Relaxed structures: P6/mmm NbB2(10-11) on Pmmn Cu3Al(021)

7 cells of NbB2(10-11) on 2 of Cu3Al(021), with [10-1-2] along [100]; the film is strained by −2.2% and −4.7% in the plane and +1.5% along its normal. The learned potential PET-MAD placed the film on the substrate, for up to three pairs of terminations. DFT then relaxed up to 6 Å on each side of the interface, with the rest of the substrate held and the rest of the film rigid, and the same atoms of each slab alone.

The interface (24 Al, 84 B, 72 Cu and 42 Nb atoms), relaxed in r2SCAN+rVV10:
222
Lattice="-8.3503 0 0 -4.1751 -10.3395 0 0 0 38.4" pbc="T T F"
Cu -8.354 -9.569 7.032
Cu -4.178 -9.569 7.032
Cu -8.354 -6.96 6.998
Cu -4.179 -6.96 6.998
Cu -8.352 -4.379 7.009
Cu -4.176 -4.379 7.009
Al -8.354 -1.799 6.954
Al -4.178 -1.799 6.954
Al -10.441 -8.274 7.487
Al -6.266 -8.274 7.487
Cu -10.439 -5.674 7.592
Cu -6.264 -5.674 7.592
Cu -6.265 -3.101 7.576
Cu -2.09 -3.101 7.576
Cu -6.264 -0.514 7.578
Cu -2.089 -0.514 7.578
Al -8.351 -5.672 9.117
Al -4.176 -5.672 9.117
Cu -8.35 -0.511 9.149
Cu -4.175 -0.511 9.149
Cu -8.351 -8.268 9.152
Cu -4.176 -8.268 9.152
Cu -8.351 -3.087 9.158
Cu -4.176 -3.087 9.158
Cu -10.438 -9.541 9.809
Cu -6.263 -9.541 9.809
Cu -10.438 -6.986 9.803
Cu -6.263 -6.986 9.803
Cu -6.262 -4.378 9.822
Cu -2.087 -4.378 9.822
Al -6.263 -1.803 9.812
Al -2.087 -1.803 9.812
Al -8.35 -9.547 11.321
Al -4.175 -9.547 11.321
Cu -8.351 -6.968 11.311
Cu -4.176 -6.968 11.311
Cu -8.35 -4.387 11.312
Cu -4.175 -4.387 11.312
Cu -8.35 -1.802 11.328
Cu -4.175 -1.802 11.328
Cu -10.438 -8.241 12.009
Cu -6.263 -8.241 12.009
Al -10.438 -5.656 12.014
Al -6.263 -5.656 12.014
Cu -6.263 -3.067 12.017
Cu -2.088 -3.067 12.017
Cu -6.263 -0.497 12.02
Cu -2.088 -0.497 12.02
Cu -8.35 -8.294 13.508
Cu -4.175 -8.294 13.508
Cu -8.35 -5.724 13.511
Cu -4.175 -5.724 13.511
Al -8.35 -3.135 13.514
Al -4.175 -3.135 13.514
Cu -8.35 -0.55 13.519
Cu -4.175 -0.55 13.519
Al -10.455 -9.573 14.233
Al -6.248 -9.601 14.18
Cu -6.244 -6.983 14.187
Cu -6.246 -4.394 14.193
Cu -2.103 -4.432 14.249
Cu -6.261 -1.804 14.202
Cu -2.092 -1.848 14.194
Cu -10.471 -6.985 14.257
Cu -8.361 -9.626 15.68
Al -8.38 -7.006 15.671
Cu -8.357 -4.407 15.692
Cu -4.166 -1.862 15.731
Cu -8.336 -1.807 15.716
Cu -4.167 -9.575 15.8
Al -4.169 -7.006 15.849
Cu -4.16 -4.447 15.822
Cu -6.283 -8.314 16.289
Cu -6.283 -5.705 16.291
Cu -2.074 -0.576 16.333
Al -6.247 -3.115 16.36
Al -2.065 -3.119 16.438
Cu -10.435 -8.331 16.511
Cu -10.433 -5.697 16.494
Cu -6.247 -0.547 16.454
Cu -8.323 -8.292 17.854
Cu -8.32 -5.709 17.866
Cu -8.305 -3.232 17.936
Al -4.136 -0.471 17.884
Al -8.276 -0.65 17.985
Cu -4.085 -3.035 18.056
Cu -4.028 -8.359 18.228
Cu -4.029 -5.666 18.216
Al -6.155 -7.024 18.326
Cu -6.174 -9.556 18.351
Cu -6.164 -4.499 18.391
Cu -6.217 -2.034 18.633
Cu -2.031 -1.692 18.594
Cu -10.362 -9.76 18.732
Al -10.317 -7.002 18.653
Cu -2.01 -4.28 18.724
B -7.044 -9.974 20.238
B -11.237 -8.472 20.234
B -2.889 -5.541 20.231
B -7.054 -4.03 20.231
B -2.89 -2.617 20.241
B -7.067 -1.058 20.262
B -7.042 -7.003 20.352
Nb -4.692 -9.961 20.657
Nb -8.827 -8.476 20.674
Nb -4.688 -7.003 20.68
Nb -8.83 -5.533 20.68
Nb -4.689 -4.045 20.659
Nb -8.838 -2.585 20.662
Nb -4.663 -1.087 20.669
B -10.662 -9.941 20.921
B -6.484 -8.496 20.885
B -10.66 -7.006 20.914
B -6.487 -5.507 20.874
B -2.312 -4.068 20.907
B -6.49 -2.554 20.873
B -2.315 -1.12 20.871
B -1.192 -1.107 22.349
B -9.536 -9.955 22.363
B -5.367 -8.492 22.366
B -9.538 -7.009 22.363
B -5.368 -5.521 22.363
B -9.535 -4.057 22.357
B -5.368 -2.569 22.352
Nb -7.168 -9.963 22.742
Nb -11.352 -8.486 22.736
Nb -3 -5.527 22.734
Nb -7.167 -4.051 22.744
Nb -2.998 -2.574 22.734
Nb -7.172 -1.098 22.732
Nb -7.157 -7.008 22.751
B -4.821 -9.969 23.075
B -8.99 -8.485 23.081
B -4.818 -7.007 23.082
B -8.991 -5.532 23.08
B -4.819 -4.048 23.069
B -8.992 -2.579 23.071
B -4.818 -1.098 23.074
B -12.045 -9.963 24.479
B -7.868 -8.487 24.483
B -3.696 -7.008 24.481
B -7.87 -5.531 24.482
B -3.696 -4.054 24.478
B -7.87 -2.576 24.481
B -3.695 -1.102 24.481
Nb -9.694 -9.964 24.86
Nb -5.516 -8.486 24.865
Nb -9.693 -7.01 24.857
Nb -5.515 -5.53 24.867
Nb -9.692 -4.056 24.856
Nb -5.516 -2.578 24.861
Nb -1.339 -1.101 24.857
B -7.33 -9.966 25.21
B -11.505 -8.489 25.21
B -7.33 -7.012 25.21
B -3.155 -5.535 25.21
B -7.33 -4.058 25.21
B -3.155 -2.581 25.21
B -7.33 -1.104 25.21
B -6.226 -9.966 26.619
B -10.401 -8.489 26.619
B -6.226 -7.012 26.619
B -10.401 -5.535 26.619
B -6.226 -4.058 26.619
B -2.051 -2.581 26.619
B -6.226 -1.103 26.619
Nb -12.227 -9.965 26.97
Nb -8.052 -8.488 26.97
Nb -3.877 -7.011 26.97
Nb -8.052 -5.534 26.97
Nb -3.877 -4.057 26.97
Nb -8.052 -2.58 26.97
Nb -3.877 -1.103 26.97
B -9.871 -9.966 27.329
B -5.696 -8.489 27.329
B -9.871 -7.012 27.329
B -5.696 -5.535 27.329
B -9.871 -4.058 27.329
B -5.696 -2.581 27.329
B -1.521 -1.103 27.329
B -8.76 -9.967 28.734
B -4.585 -8.49 28.734
B -8.76 -7.013 28.734
B -4.585 -5.535 28.734
B -8.76 -4.058 28.734
B -4.585 -2.581 28.734
B -8.76 -1.104 28.734
Nb -6.406 -9.966 29.08
Nb -10.581 -8.489 29.08
Nb -6.406 -7.012 29.08
Nb -10.581 -5.535 29.08
Nb -6.406 -4.058 29.08
Nb -2.231 -2.581 29.08
Nb -6.406 -1.104 29.08
B -12.374 -9.966 29.434
B -8.198 -8.489 29.434
B -4.023 -7.012 29.434
B -8.198 -5.535 29.434
B -4.023 -4.058 29.434
B -8.198 -2.581 29.434
B -4.023 -1.104 29.434
B -11.304 -9.965 31.072
Nb -8.939 -9.966 31.098
B -7.129 -8.488 31.072
Nb -4.764 -8.489 31.098
Nb -8.939 -7.012 31.098
B -2.954 -7.011 31.072
B -7.129 -5.534 31.072
Nb -4.764 -5.535 31.098
Nb -8.939 -4.058 31.098
B -2.954 -4.057 31.072
B -7.129 -2.58 31.072
Nb -4.764 -2.581 31.098
B -2.954 -1.103 31.072
Nb -0.589 -1.104 31.098
B -6.513 -9.966 31.52
B -10.688 -8.489 31.52
B -6.513 -7.012 31.52
B -2.337 -5.534 31.52
B -6.513 -4.058 31.52
B -2.337 -2.58 31.52
B -6.513 -1.103 31.52

The strained slab of P6/mmm NbB2(10-11) alone (84 B and 42 Nb atoms), relaxed in r2SCAN+rVV10:
126
Lattice="-8.3503 0 0 -4.1751 -10.3395 0 0 0 25.6" pbc="T T F"
B -7.071 -9.993 7.179
B -11.246 -8.516 7.179
B -7.071 -7.039 7.179
B -2.895 -5.562 7.179
B -7.071 -4.085 7.179
B -2.895 -2.608 7.179
B -7.071 -1.131 7.179
B -10.63 -9.994 7.582
Nb -4.66 -9.994 7.606
Nb -8.835 -8.517 7.606
B -6.455 -8.517 7.581
B -10.63 -7.04 7.581
Nb -4.659 -7.04 7.606
Nb -8.835 -5.563 7.606
B -6.455 -5.563 7.581
Nb -4.66 -4.086 7.606
B -2.28 -4.086 7.582
Nb -8.835 -2.609 7.606
B -6.455 -2.609 7.581
Nb -4.659 -1.132 7.606
B -2.28 -1.132 7.581
B -9.558 -9.997 9.259
B -5.383 -8.52 9.259
B -9.558 -7.043 9.259
B -5.383 -5.566 9.259
B -9.558 -4.089 9.259
B -5.383 -2.612 9.259
B -1.207 -1.135 9.259
Nb -7.17 -9.995 9.623
Nb -11.345 -8.518 9.623
Nb -7.17 -7.041 9.623
Nb -2.995 -5.564 9.623
Nb -7.17 -4.087 9.623
Nb -2.995 -2.61 9.623
Nb -7.17 -1.133 9.623
B -4.815 -9.997 9.963
B -8.99 -8.52 9.963
B -4.815 -7.043 9.963
B -8.99 -5.566 9.963
B -4.815 -4.088 9.963
B -8.99 -2.611 9.963
B -4.815 -1.134 9.963
B -12.038 -9.997 11.361
B -7.863 -8.52 11.361
B -3.688 -7.043 11.361
B -7.863 -5.566 11.361
B -3.688 -4.089 11.361
B -7.863 -2.612 11.361
B -3.688 -1.135 11.361
Nb -9.676 -9.998 11.744
Nb -5.501 -8.521 11.744
Nb -9.676 -7.044 11.744
Nb -5.501 -5.567 11.744
Nb -9.676 -4.09 11.744
Nb -5.501 -2.612 11.744
Nb -1.325 -1.135 11.744
B -7.325 -10.001 12.095
B -11.5 -8.524 12.095
B -7.325 -7.047 12.095
B -3.15 -5.57 12.095
B -7.325 -4.093 12.095
B -3.15 -2.616 12.095
B -7.325 -1.139 12.095
B -6.221 -10.001 13.504
B -10.396 -8.524 13.504
B -6.221 -7.047 13.504
B -10.396 -5.57 13.504
B -6.221 -4.093 13.504
B -2.046 -2.616 13.504
B -6.221 -1.139 13.504
Nb -12.222 -10 13.856
Nb -8.047 -8.523 13.856
Nb -3.872 -7.046 13.856
Nb -8.047 -5.569 13.856
Nb -3.872 -4.092 13.856
Nb -8.047 -2.615 13.856
Nb -3.872 -1.138 13.856
B -9.866 -10.001 14.214
B -5.691 -8.524 14.214
B -9.866 -7.047 14.214
B -5.691 -5.57 14.214
B -9.866 -4.093 14.214
B -5.691 -2.616 14.214
B -1.515 -1.139 14.214
B -8.755 -10.002 15.619
B -4.58 -8.525 15.619
B -8.755 -7.048 15.619
B -4.58 -5.571 15.619
B -8.755 -4.093 15.619
B -4.58 -2.616 15.619
B -8.755 -1.139 15.619
Nb -6.401 -10.001 15.966
Nb -10.576 -8.524 15.966
Nb -6.401 -7.047 15.966
Nb -10.576 -5.57 15.966
Nb -6.401 -4.093 15.966
Nb -2.225 -2.616 15.966
Nb -6.401 -1.139 15.966
B -12.369 -10.001 16.32
B -8.193 -8.524 16.32
B -4.018 -7.047 16.32
B -8.193 -5.57 16.32
B -4.018 -4.093 16.32
B -8.193 -2.616 16.32
B -4.018 -1.139 16.32
B -11.299 -10 17.957
Nb -8.934 -10.001 17.984
B -7.124 -8.523 17.957
Nb -4.759 -8.524 17.984
Nb -8.934 -7.047 17.984
B -2.949 -7.046 17.957
B -7.124 -5.569 17.957
Nb -4.759 -5.57 17.984
Nb -8.934 -4.093 17.984
B -2.949 -4.092 17.957
B -7.124 -2.615 17.957
Nb -4.759 -2.616 17.984
B -2.949 -1.138 17.957
Nb -0.584 -1.139 17.984
B -6.507 -10.001 18.406
B -10.683 -8.524 18.406
B -6.507 -7.047 18.406
B -2.332 -5.57 18.406
B -6.507 -4.093 18.406
B -2.332 -2.615 18.406
B -6.507 -1.138 18.406
